Relaxed crystal structures

Sr2FeO3Br (P4/nmm), relaxed in r2SCAN:
{"group": "P4/nmm", "origin": 2, "cell": {"a": 3.923, "c": 15.612}, "sites": [["Fe", "2c", 0.25, 0.25, 0.1896], ["O", "2c", 0.25, 0.25, 0.0685], ["Sr", "2c", 0.25, 0.25, 0.9113], ["O", "4f", 0.75, 0.25, 0.2111], ["Sr", "2c", 0.25, 0.25, 0.6844], ["Br", "2c", 0.25, 0.25, 0.4077]]}

Sr7Fe2O11 (I4/mmm), relaxed in r2SCAN:
{"group": "I4/mmm", "cell": {"a": 3.758, "c": 40.779}, "sites": [["O", "2a", 0, 0, 0], ["Sr", "2b", 0, 0, 0.5], ["Fe", "4e", 0, 0, 0.0483], ["O", "8g", 0, 0.5, 0.0477], ["O", "4e", 0, 0, 0.0963], ["Sr", "4e", 0, 0, 0.1568], ["O", "4e", 0, 0, 0.2189], ["Sr", "4e", 0, 0, 0.2812], ["O", "4e", 0, 0, 0.3436], ["Sr", "4e", 0, 0, 0.4075]]}
